Relaxed structures from a DFT study of CpH adsorbed on Rh(111) precovered with 7.9 CO per nm²

They can include metastable forms and reference structures, such as a clean host or a free molecule. Learned potentials proposed many of the starting structures, and made any amorphous part.

A slab (C13H6O8Rh64), relaxed in rev-vdW-DF2 with the first 32 atoms held:
91
Lattice="10.7803 0 0 -5.3901 9.336 0 0 0 22.5" pbc="T T F"
Rh 0 1.556 6
Rh 2.695 1.556 6
Rh 5.39 1.556 6
Rh 8.085 1.556 6
Rh -1.347 3.89 6
Rh 1.347 3.89 6
Rh 4.043 3.89 6
Rh 6.738 3.89 6
Rh -2.695 6.224 6
Rh 0 6.224 6
Rh 2.695 6.224 6
Rh 5.39 6.224 6
Rh -4.043 8.558 6
Rh -1.348 8.558 6
Rh 1.348 8.558 6
Rh 4.043 8.558 6
Rh 1.347 0.778 8.2
Rh 4.043 0.778 8.2
Rh 6.738 0.778 8.2
Rh 9.433 0.778 8.2
Rh 0 3.112 8.2
Rh 2.695 3.112 8.2
Rh 5.39 3.112 8.2
Rh 8.085 3.112 8.2
Rh -1.347 5.446 8.2
Rh 1.347 5.446 8.2
Rh 4.043 5.446 8.2
Rh 6.738 5.446 8.2
Rh -2.695 7.78 8.2
Rh 0 7.78 8.2
Rh 2.695 7.78 8.2
Rh 5.39 7.78 8.2
Rh 8.083 0.001 10.38
Rh 1.337 2.333 10.364
Rh 4.041 2.334 10.369
Rh 6.731 2.335 10.366
Rh 9.42 2.334 10.37
Rh -2.689 4.676 10.36
Rh -0.002 4.675 10.364
Rh 2.691 4.674 10.369
Rh 5.393 4.671 10.371
Rh -4.034 7.005 10.359
Rh -1.353 7 10.383
Rh 1.336 7.018 10.389
Rh 4.035 7.002 10.365
Rh -2.689 9.33 10.368
Rh 0.01 9.325 10.391
Rh 5.38 9.328 10.37
Rh -0.014 1.56 12.576
Rh 5.392 1.595 12.588
Rh 8.107 1.55 12.607
Rh -1.371 3.882 12.563
Rh 6.763 3.869 12.641
Rh 2.72 6.221 12.586
Rh 5.375 6.269 12.64
Rh -4.071 8.558 12.56
Rh 4.041 8.597 12.61
Rh 2.68 1.557 12.653
Rh 1.327 3.897 12.655
Rh 4.096 3.931 12.678
Rh -2.71 6.225 12.709
Rh 0.025 6.244 12.668
Rh -1.326 8.585 12.664
Rh 1.415 8.602 12.7
C 8.132 4.542 14.041
C 6.648 7.115 14.036
C 3.59 0.571 14.148
C 1.449 2.393 14.054
C 5.412 3.074 14.059
C 4.015 5.497 14.059
C -0.969 7.236 14.143
C 0.906 5.16 14.158
C 6.97 0.181 14.743
C 7.936 1.29 14.729
C 2.307 8.284 14.746
C 3.745 8.59 14.732
H -0.628 1.226 14.867
H 5.961 0.286 15.142
H 1.908 7.348 15.138
C 9.246 0.691 15.186
H 7.626 2.239 15.165
O 1.323 2.324 15.226
O 5.412 3.008 15.239
O -2.544 4.499 15.219
O 3.949 5.54 15.239
O -4.117 7.233 15.214
H 4.425 7.859 15.167
O 3.664 0.618 15.317
O 0.982 5.2 15.326
O -1.018 7.208 15.315
H 9.284 0.714 16.3

A slab (C13H6O8Rh64), relaxed in rev-vdW-DF2 with the first 32 atoms held:
91
Lattice="10.7803 0 0 -5.3901 9.336 0 0 0 22.5" pbc="T T F"
Rh 0 1.556 6
Rh 2.695 1.556 6
Rh 5.39 1.556 6
Rh 8.085 1.556 6
Rh -1.347 3.89 6
Rh 1.347 3.89 6
Rh 4.043 3.89 6
Rh 6.738 3.89 6
Rh -2.695 6.224 6
Rh 0 6.224 6
Rh 2.695 6.224 6
Rh 5.39 6.224 6
Rh -4.043 8.558 6
Rh -1.348 8.558 6
Rh 1.348 8.558 6
Rh 4.043 8.558 6
Rh 1.347 0.778 8.2
Rh 4.043 0.778 8.2
Rh 6.738 0.778 8.2
Rh 9.433 0.778 8.2
Rh 0 3.112 8.2
Rh 2.695 3.112 8.2
Rh 5.39 3.112 8.2
Rh 8.085 3.112 8.2
Rh -1.347 5.446 8.2
Rh 1.347 5.446 8.2
Rh 4.043 5.446 8.2
Rh 6.738 5.446 8.2
Rh -2.695 7.78 8.2
Rh 0 7.78 8.2
Rh 2.695 7.78 8.2
Rh 5.39 7.78 8.2
Rh 5.384 0.004 10.376
Rh 8.072 0.008 10.368
Rh 10.777 -0.001 10.362
Rh 1.352 2.337 10.373
Rh 4.065 2.321 10.408
Rh 6.731 2.338 10.376
Rh 9.429 2.334 10.364
Rh -0.004 4.67 10.375
Rh 2.695 4.662 10.373
Rh 5.39 4.672 10.365
Rh 8.075 4.671 10.355
Rh -4.033 6.996 10.387
Rh -1.355 7.009 10.355
Rh 1.346 7.005 10.364
Rh 4.042 7.005 10.362
Rh -2.698 9.334 10.365
Rh 8.069 1.546 12.591
Rh -0.056 1.589 12.567
Rh -1.371 3.865 12.639
Rh 6.733 3.901 12.582
Rh 0.011 6.257 12.639
Rh 2.638 6.255 12.567
Rh -1.36 8.557 12.583
Rh 1.348 8.577 12.591
Rh 3.996 8.585 12.56
Rh 5.438 1.529 12.709
Rh 2.689 1.563 12.671
Rh 1.302 3.916 12.737
Rh 4.034 3.892 12.672
Rh -2.669 6.209 12.652
Rh 5.344 6.253 12.658
Rh -4.091 8.583 12.657
C 8.053 4.621 14.023
C -1.321 7.052 14.024
C 2.227 0.247 14.14
C -0.081 3.009 14.07
C 4.936 4.954 14.142
C 1.395 5.568 14.07
C 5.595 7.663 14.103
C 3.081 2.888 14.161
C 5.622 0.596 14.747
C 7.777 1.544 14.713
C 6.335 1.835 14.747
C 1.206 8.831 14.713
H 3.43 8.914 14.795
C 7.913 0.101 15.149
H 4.617 0.478 15.152
H 8.451 2.278 15.153
H 5.934 2.764 15.152
O -0.092 2.904 15.248
O 7.98 4.591 15.204
O 1.482 5.629 15.248
O -1.331 7.13 15.205
H 0.91 7.879 15.153
O 2.322 0.18 15.307
O 3.038 2.913 15.333
O 5.042 4.905 15.31
O 5.444 7.75 15.266
H 7.987 0.058 16.26

A slab (C13H6O8Rh64), relaxed in rev-vdW-DF2 with the first 32 atoms held:
91
Lattice="10.7803 0 0 -5.3901 9.336 0 0 0 22.5" pbc="T T F"
Rh 0 1.556 6
Rh 2.695 1.556 6
Rh 5.39 1.556 6
Rh 8.085 1.556 6
Rh -1.347 3.89 6
Rh 1.347 3.89 6
Rh 4.043 3.89 6
Rh 6.738 3.89 6
Rh -2.695 6.224 6
Rh 0 6.224 6
Rh 2.695 6.224 6
Rh 5.39 6.224 6
Rh -4.043 8.558 6
Rh -1.348 8.558 6
Rh 1.348 8.558 6
Rh 4.043 8.558 6
Rh 1.347 0.778 8.2
Rh 4.043 0.778 8.2
Rh 6.738 0.778 8.2
Rh 9.433 0.778 8.2
Rh 0 3.112 8.2
Rh 2.695 3.112 8.2
Rh 5.39 3.112 8.2
Rh 8.085 3.112 8.2
Rh -1.347 5.446 8.2
Rh 1.347 5.446 8.2
Rh 4.043 5.446 8.2
Rh 6.738 5.446 8.2
Rh -2.695 7.78 8.2
Rh 0 7.78 8.2
Rh 2.695 7.78 8.2
Rh 5.39 7.78 8.2
Rh 8.088 0.001 10.383
Rh 1.333 2.333 10.358
Rh 4.045 2.331 10.368
Rh 6.732 2.331 10.367
Rh 9.421 2.328 10.374
Rh -2.688 4.676 10.359
Rh -0.002 4.675 10.367
Rh 2.688 4.671 10.369
Rh 5.387 4.671 10.365
Rh -4.03 7 10.352
Rh -1.347 7.001 10.37
Rh 1.336 7.023 10.389
Rh 4.036 7.002 10.361
Rh -5.387 9.332 10.392
Rh -2.699 9.331 10.38
Rh 0.011 9.33 10.392
Rh 8.108 1.548 12.607
Rh -0.019 1.57 12.578
Rh 2.679 1.566 12.623
Rh 5.371 1.587 12.638
Rh -1.374 3.88 12.566
Rh 6.75 3.882 12.63
Rh -2.711 6.22 12.609
Rh 2.714 6.216 12.589
Rh 5.37 6.261 12.566
Rh -4.071 8.521 12.649
Rh -1.328 8.574 12.644
Rh 4.042 8.577 12.615
Rh 1.322 3.895 12.659
Rh 4.089 3.926 12.686
Rh 0.024 6.242 12.681
Rh 1.419 8.596 12.699
C 8.087 4.65 13.996
C 4.036 5.505 14.02
C 3.806 0.724 14.079
C 1.473 2.39 14.051
C 5.472 3.123 14.075
C -0.921 7.281 14.144
C 0.936 5.178 14.159
C -4.025 8.21 14.47
C 6.987 0.247 14.748
C 7.987 1.322 14.734
C 2.275 8.323 14.744
C 3.722 8.58 14.733
H -0.582 1.182 14.867
H 5.984 0.384 15.146
C 9.276 0.677 15.19
O 1.363 2.308 15.224
H 7.712 2.284 15.165
O -2.589 4.662 15.178
O 4.056 5.592 15.203
H 1.848 7.407 15.152
H 4.353 7.815 15.182
O 3.845 0.751 15.258
O 5.481 3.089 15.256
O 1.03 5.22 15.328
O -1.001 7.257 15.315
O -3.991 8.052 15.611
H 9.315 0.701 16.304

A slab (C13H6O8Rh64), relaxed in rev-vdW-DF2 with the first 32 atoms held:
91
Lattice="10.7803 0 0 -5.3901 9.336 0 0 0 22.5" pbc="T T F"
Rh 0 1.556 6
Rh 2.695 1.556 6
Rh 5.39 1.556 6
Rh 8.085 1.556 6
Rh -1.347 3.89 6
Rh 1.347 3.89 6
Rh 4.043 3.89 6
Rh 6.738 3.89 6
Rh -2.695 6.224 6
Rh 0 6.224 6
Rh 2.695 6.224 6
Rh 5.39 6.224 6
Rh -4.043 8.558 6
Rh -1.348 8.558 6
Rh 1.348 8.558 6
Rh 4.043 8.558 6
Rh 1.347 0.778 8.2
Rh 4.043 0.778 8.2
Rh 6.738 0.778 8.2
Rh 9.433 0.778 8.2
Rh 0 3.112 8.2
Rh 2.695 3.112 8.2
Rh 5.39 3.112 8.2
Rh 8.085 3.112 8.2
Rh -1.347 5.446 8.2
Rh 1.347 5.446 8.2
Rh 4.043 5.446 8.2
Rh 6.738 5.446 8.2
Rh -2.695 7.78 8.2
Rh 0 7.78 8.2
Rh 2.695 7.78 8.2
Rh 5.39 7.78 8.2
Rh 2.69 4.672 10.345
Rh -0.006 0.011 10.356
Rh 2.694 0.013 10.373
Rh 8.088 0.006 10.377
Rh -1.353 2.345 10.392
Rh 1.344 2.344 10.388
Rh 4.041 2.333 10.369
Rh 6.74 2.327 10.383
Rh -2.698 4.673 10.376
Rh -0.007 4.661 10.388
Rh 5.39 4.665 10.372
Rh -4.039 7.005 10.367
Rh -1.337 6.999 10.388
Rh 1.33 7.006 10.366
Rh 4.037 7.006 10.356
Rh -0.001 9.334 10.354
Rh 2.693 6.231 12.548
Rh 1.33 8.555 12.549
Rh -0.012 1.577 12.585
Rh 5.394 1.552 12.641
Rh -1.333 3.9 12.637
Rh 1.373 3.921 12.614
Rh 4.03 3.858 12.567
Rh -2.726 6.218 12.611
Rh -1.355 8.542 12.629
Rh -4.033 8.576 12.633
Rh 2.671 1.603 12.68
Rh 8.109 1.56 12.662
Rh 6.728 3.892 12.691
Rh 0.015 6.182 12.666
Rh 5.369 6.207 12.658
Rh 4.037 8.544 12.66
C 0.026 0.006 14.009
C 5.331 3.049 14.046
C 3.982 6.803 14.036
C 0.039 9.239 14.017
C 6.715 5.518 14.072
C -2.713 8.121 14.092
C 8.101 1.547 14.507
C 2.674 1.672 14.52
C -1.074 4.293 14.746
C 1.302 4.357 14.721
C -0.636 5.697 14.723
C 0.795 5.737 14.705
H 0.152 2.453 14.97
H -1.244 6.504 15.125
H 1.376 6.587 15.065
O -0.007 0.091 15.192
O 5.23 3.114 15.223
C 0.137 3.517 15.232
H -2.041 4.09 15.214
H 2.297 4.207 15.151
O 3.855 6.798 15.214
O 0.136 9.175 15.197
O 6.787 5.521 15.252
O -2.709 8.057 15.269
O 8.1 1.548 15.658
O 2.676 1.693 15.67
H 0.146 3.55 16.346
